Relaxed surfaces of Li2MnSn3O8 (R-3m)

Miller indices refer to the conventional cell with roughly a = 6.3 Å, c = 15.7 Å. A slab's termination, or an adsorbate's site, needn't be the most stable one. Unless it was free, the lattice is the bulk crystal's, which may come from another functional.

A (10-11) slab (12 Li, 6 Mn, 48 O and 18 Sn atoms, net moment 4 μB), relaxed in r2SCAN+U:
84
Lattice="6.2416 0 0 0 10.8888 0 0 0 29.5824" pbc="T T F"
Sn 3.121 3.56 7.071
Li 0 1.794 8.359
Li 3.121 7.237 8.355
O 1.663 2.917 8.461
O 4.579 2.917 8.461
O 3.121 5.276 8.461
O 3.121 10.682 8.635
O 0 10.803 8.709
O 0 5.556 8.751
O 1.41 8.01 8.804
O 4.831 8.01 8.804
Sn 1.538 9.88 9.628
Sn 4.704 9.88 9.628
Mn 3.121 1.737 9.703
Sn 1.566 4.564 9.695
Sn 4.675 4.564 9.695
Mn 0 7.276 9.722
O 3.121 3.78 10.797
O 0 8.895 10.787
O 0 3.806 10.902
O 1.357 6.273 10.913
O 4.885 6.273 10.913
O 3.121 9.159 10.95
O 1.68 0.654 10.953
O 4.561 0.654 10.953
Li 0 1.481 11.679
Li 3.121 7.256 11.654
Sn 3.121 10.802 12.214
Sn 0 5.442 12.26
Li 3.121 3.732 12.837
Li 0 9.098 12.863
O 1.437 4.685 13.52
O 4.804 4.685 13.52
O 1.679 10.093 13.536
O 4.562 10.093 13.536
O 3.121 1.612 13.562
O 0 7.083 13.587
O 0 1.677 13.709
O 3.121 7.119 13.704
Sn 1.567 0.844 14.774
Sn 4.675 0.844 14.774
Mn 0 3.578 14.791
Sn 1.567 6.311 14.809
Sn 4.675 6.311 14.809
Mn 3.121 9.022 14.791
O 3.121 0.037 15.878
O 0 5.479 15.874
O 0 0.073 15.995
O 3.121 5.543 16.021
O 1.679 7.952 16.046
O 4.562 7.952 16.046
O 1.437 2.471 16.062
O 4.804 2.471 16.062
Li 3.121 3.423 16.745
Li 0 8.946 16.719
Sn 0 1.713 17.322
Sn 3.121 7.242 17.368
Li 0 5.674 17.903
Li 3.121 10.788 17.928
O 1.68 6.501 18.63
O 4.561 6.501 18.63
O 3.121 8.885 18.633
O 1.357 0.883 18.669
O 4.885 0.883 18.669
O 0 3.349 18.68
O 3.121 3.375 18.786
O 0 9.15 18.795
Sn 1.566 2.592 19.888
Sn 4.675 2.592 19.888
Mn 3.121 5.419 19.879
Mn 0 10.768 19.86
Sn 1.538 8.164 19.954
Sn 4.704 8.164 19.954
O 0 1.6 20.832
O 1.41 10.034 20.779
O 4.831 10.034 20.779
O 0 7.241 20.873
O 3.121 7.363 20.947
O 3.121 1.88 21.121
O 1.663 4.238 21.121
O 4.579 4.238 21.121
Li 0 5.361 21.223
Li 3.121 10.807 21.227
Sn 3.121 3.596 22.511

A (10-11) slab (12 Li, 6 Mn, 48 O and 18 Sn atoms), relaxed in r2SCAN+U with the first 32 atoms held:
84
Lattice="6.2416 0 0 0 10.8888 0 0 0 28.9976" pbc="T T F"
Li 0 1.628 11.656
Li 3.121 7.073 11.656
Sn 0 5.406 12.241
Sn 3.121 10.85 12.241
Li 3.121 3.738 12.826
Li 0 9.183 12.826
O 1.435 4.664 13.532
O 4.807 4.664 13.532
O 1.686 10.108 13.532
O 4.556 10.108 13.532
O 3.121 1.624 13.567
O 0 7.068 13.567
O 0 1.669 13.704
O 3.121 7.114 13.704
Sn 1.56 0.856 14.791
Sn 4.681 0.856 14.791
Mn 0 3.578 14.791
Sn 1.56 6.3 14.791
Sn 4.681 6.3 14.791
Mn 3.121 9.022 14.791
O 3.121 0.042 15.878
O 0 5.486 15.878
O 0 0.087 16.015
O 1.435 2.492 16.05
O 4.807 2.492 16.05
O 3.121 5.531 16.015
O 1.686 7.936 16.05
O 4.556 7.936 16.05
Li 3.121 3.417 16.757
Li 0 8.862 16.757
Sn 0 1.75 17.342
Sn 3.121 7.194 17.342
Sn 3.121 3.587 7.047
Sn 0 9.032 7.048
Li 0 1.873 8.244
Li 3.121 7.317 8.244
O 1.676 2.88 8.406
O 4.565 2.88 8.406
O 1.444 8.325 8.406
O 4.797 8.325 8.406
O 3.121 5.283 8.452
O 0 10.728 8.452
O 0 5.345 8.66
O 3.121 10.789 8.66
Mn 3.121 1.788 9.686
Sn 1.558 4.514 9.682
Sn 4.684 4.514 9.682
Mn 0 7.232 9.686
Sn 1.563 9.959 9.682
Sn 4.679 9.959 9.682
O 3.121 3.691 10.756
O 0 9.135 10.756
O 0 3.728 10.918
O 3.121 9.173 10.918
O 1.674 0.707 10.955
O 4.567 0.707 10.955
O 1.447 6.152 10.955
O 4.795 6.152 10.955
Li 0 5.4 17.985
Li 3.121 10.845 17.985
O 0 3.384 18.637
O 3.121 8.829 18.637
O 1.354 0.938 18.672
O 4.888 0.938 18.672
O 1.767 6.383 18.672
O 4.475 6.383 18.672
O 3.121 3.682 18.766
O 0 9.126 18.766
Mn 3.121 5.37 19.835
Mn 0 10.814 19.835
Sn 1.584 2.711 19.937
Sn 4.658 2.711 19.937
Sn 1.537 8.155 19.937
Sn 4.705 8.155 19.937
O 1.697 4.58 20.737
O 4.545 4.58 20.737
O 1.424 10.024 20.737
O 4.818 10.024 20.737
O 0 1.687 20.824
O 3.121 7.132 20.824
O 3.121 1.842 20.859
O 0 7.286 20.859
Li 3.121 0.008 21.177
Li 0 5.452 21.177

A (0001) slab (8 Li, 4 Mn, 32 O and 12 Sn atoms, net moment 2 μB), relaxed in r2SCAN+U:
56
Lattice="6.2416 0 0 0 10.8108 0 0 0 24.5552" pbc="T T F"
Mn 3.121 9.001 7.245
Li 3.121 5.347 8.367
Li 0 10.741 8.432
O 3.121 7.357 8.541
O 1.72 9.785 8.575
O 4.521 9.785 8.575
O 3.121 1.732 8.707
O 0 7.172 8.658
O 0 1.755 8.761
O 1.544 4.422 8.769
O 4.697 4.422 8.769
Sn 1.533 2.649 9.71
Sn 4.708 2.649 9.71
Sn 0 5.327 9.701
Sn 1.548 8.049 9.748
Sn 4.694 8.049 9.748
Sn 3.121 10.781 9.799
O 0 8.898 10.825
O 0 3.551 10.891
O 1.438 6.355 10.883
O 4.804 6.355 10.883
O 3.121 8.955 10.85
O 1.715 0.927 10.957
O 4.527 0.927 10.957
O 3.121 3.265 11.032
Li 3.121 5.376 11.547
Li 0 0.015 11.633
Mn 3.121 1.802 12.278
Mn 0 7.207 12.278
Li 0 3.589 12.922
Li 3.121 9.038 13.008
O 3.121 0.339 13.523
O 1.715 2.676 13.598
O 4.527 2.676 13.598
O 0 0.053 13.665
O 0 5.516 13.731
O 3.121 5.46 13.705
O 1.438 8.059 13.672
O 4.804 8.059 13.672
Sn 1.533 0.955 14.845
Sn 4.708 0.955 14.845
Sn 3.121 3.633 14.756
Sn 1.548 6.366 14.807
Sn 4.694 6.366 14.807
Sn 0 9.087 14.855
O 0 1.848 15.794
O 3.121 1.871 15.848
O 1.544 9.993 15.786
O 4.697 9.993 15.786
O 0 7.242 15.897
O 1.72 4.629 15.98
O 4.521 4.629 15.98
O 3.121 7.058 16.014
Li 0 3.674 16.123
Li 3.121 9.067 16.188
Mn 3.121 5.414 17.31

A (01-12) slab (12 Li, 6 Mn, 48 O and 18 Sn atoms), relaxed in r2SCAN+U:
84
Lattice="6.2416 0 0 0 12.5508 0 0 0 27.7329" pbc="T T F"
O 0 0.315 7.08
O 3.121 2.865 7.123
O 0 2.994 7.31
O 3.121 0.239 7.37
Sn 1.514 1.636 7.38
Sn 4.728 1.636 7.38
Li 0 4.532 8.63
Li 0 11.388 8.594
O 1.725 7.777 9.308
O 4.517 7.777 9.308
O 1.687 1.507 9.397
O 4.555 1.507 9.397
Mn 3.121 9.296 9.387
Mn 3.121 3.191 9.483
Sn 3.121 12.547 9.476
O 1.722 4.808 9.599
O 4.519 4.808 9.599
Sn 3.121 6.424 9.559
O 1.694 11.069 9.555
O 4.548 11.069 9.555
Li 0 7.677 10.18
Li 0 1.492 10.613
O 3.121 3.343 11.64
O 3.121 9.617 11.592
Sn 1.561 10.953 11.637
Sn 4.681 10.953 11.637
O 3.121 12.405 11.574
O 0 3.251 11.747
Sn 1.564 4.708 11.679
Sn 4.678 4.708 11.679
O 0 6.039 11.687
O 3.121 6.133 11.657
O 0 9.544 11.728
O 0 12.322 11.664
Li 3.121 7.951 12.824
Li 3.121 1.7 12.88
O 1.432 4.614 13.737
O 4.809 4.614 13.737
O 1.434 10.898 13.707
O 4.807 10.898 13.707
Sn 0 9.411 13.845
Mn 0 0 13.866
Sn 0 3.14 13.888
Mn 0 6.275 13.866
O 1.434 1.653 14.026
O 4.807 1.653 14.026
O 1.432 7.937 13.996
O 4.809 7.937 13.996
Li 3.121 4.6 14.909
Li 3.121 10.851 14.853
O 0 3.006 16.005
O 0 6.512 16.046
O 0 9.3 15.986
O 0 0.229 16.069
Sn 1.561 1.598 16.096
Sn 4.681 1.598 16.096
O 3.121 2.934 16.14
O 3.121 6.418 16.076
Sn 1.564 7.842 16.054
Sn 4.678 7.842 16.054
O 3.121 9.208 16.093
O 3.121 0.146 16.159
Li 0 11.059 17.12
Li 0 4.873 17.553
O 1.722 7.743 18.133
O 4.519 7.743 18.133
O 1.694 1.482 18.178
O 4.548 1.482 18.178
Sn 3.121 6.127 18.174
Sn 3.121 0.004 18.257
Mn 3.121 3.255 18.345
Mn 3.121 9.36 18.25
O 1.687 11.043 18.336
O 4.555 11.043 18.336
O 1.725 4.773 18.425
O 4.517 4.773 18.425
Li 0 1.163 19.139
Li 0 8.019 19.102
O 0 9.557 20.423
Sn 1.514 10.915 20.353
Sn 4.728 10.915 20.353
O 3.121 12.312 20.363
O 3.121 9.686 20.61
O 0 12.236 20.653

A (01-15) slab (16 Li, 8 Mn, 64 O and 24 Sn atoms, net moment 3.1 μB), relaxed in r2SCAN+U:
112
Lattice="6.2416 0 0 0 20.7419 0 0 0 28.0607" pbc="T T F"
Li 0 16.221 7.711
O 1.645 15.904 8.374
O 4.597 15.904 8.374
Sn 3.121 17.118 9.004
O 0 2.968 9.384
O 1.821 18.616 9.428
O 4.421 18.616 9.428
O 0 13.381 9.513
O 3.121 13.473 9.521
O 3.121 2.832 9.575
Mn 0 9.467 9.947
Sn 1.577 14.667 10.026
Sn 4.665 14.667 10.026
Li 0 1.072 10.075
Sn 1.505 4.138 10.112
Sn 4.736 4.138 10.112
Li 3.121 11.686 10.146
Mn 3.121 19.77 10.08
Li 0 17.937 10.345
O 3.121 5.333 10.475
O 0 5.427 10.549
O 1.403 10.843 10.745
O 4.838 10.843 10.745
O 0 15.854 10.736
O 3.121 15.981 10.741
O 1.758 0.341 10.843
O 4.484 0.341 10.843
Sn 0 12.307 11.311
Sn 3.121 1.827 11.408
O 1.674 3.192 11.939
O 4.567 3.192 11.939
O 0 8.7 11.908
O 1.44 13.649 11.883
O 4.801 13.649 11.883
O 3.121 8.6 12.109
O 0 18.87 12.238
O 3.121 18.999 12.16
Li 0 6.645 12.279
Sn 1.564 9.908 12.613
Sn 4.678 9.908 12.613
Li 3.121 16.945 12.556
Mn 3.121 4.719 12.656
Mn 0 15.056 12.736
Sn 1.563 20.184 12.755
Sn 4.678 20.184 12.755
Li 3.121 13.167 12.909
Li 0 2.737 13.001
O 3.121 11.138 13.2
O 0 11.218 13.151
O 0 0.699 13.261
O 3.121 0.814 13.253
O 1.698 6.128 13.449
O 4.543 6.128 13.449
O 1.452 16.489 13.624
O 4.79 16.489 13.624
Sn 3.121 7.576 13.923
Sn 0 17.861 14.137
O 1.669 8.948 14.437
O 4.573 8.948 14.437
O 1.423 19.31 14.612
O 4.819 19.31 14.612
O 0 3.881 14.808
O 3.121 3.996 14.8
O 3.121 14.219 14.91
O 0 14.3 14.861
Li 3.121 1.958 15.06
Li 0 12.27 15.151
Sn 1.557 5.253 15.305
Sn 4.684 5.253 15.305
Mn 3.121 10.382 15.325
Sn 1.557 15.529 15.448
Sn 4.684 15.529 15.448
Mn 0 20.719 15.405
Li 0 8.492 15.505
O 3.121 6.567 15.822
Li 3.121 18.792 15.782
O 0 6.438 15.901
O 0 16.837 15.952
O 1.447 1.503 16.122
O 4.795 1.503 16.122
O 1.68 11.789 16.177
O 4.561 11.789 16.177
O 3.121 16.737 16.153
Sn 0 2.868 16.653
Sn 3.121 13.13 16.749
O 1.363 4.355 17.218
O 4.878 4.355 17.218
O 0 9.456 17.32
O 3.121 9.583 17.325
O 1.717 14.594 17.315
O 4.524 14.594 17.315
O 3.121 20.01 17.512
O 0 20.105 17.585
Li 3.121 7.5 17.716
Sn 1.616 0.558 17.948
Sn 4.626 0.558 17.948
Li 0 13.751 17.915
Li 3.121 3.623 17.985
Mn 0 5.668 17.981
Sn 1.544 10.77 18.035
Sn 4.698 10.77 18.035
Mn 3.121 15.97 18.114
O 0 1.864 18.486
O 0 11.964 18.54
O 3.121 12.056 18.548
O 1.3 6.821 18.633
O 4.942 6.821 18.633
O 3.121 1.727 18.677
Sn 0 8.319 19.056
O 1.476 9.533 19.687
O 4.766 9.533 19.687
Li 3.121 9.216 20.35
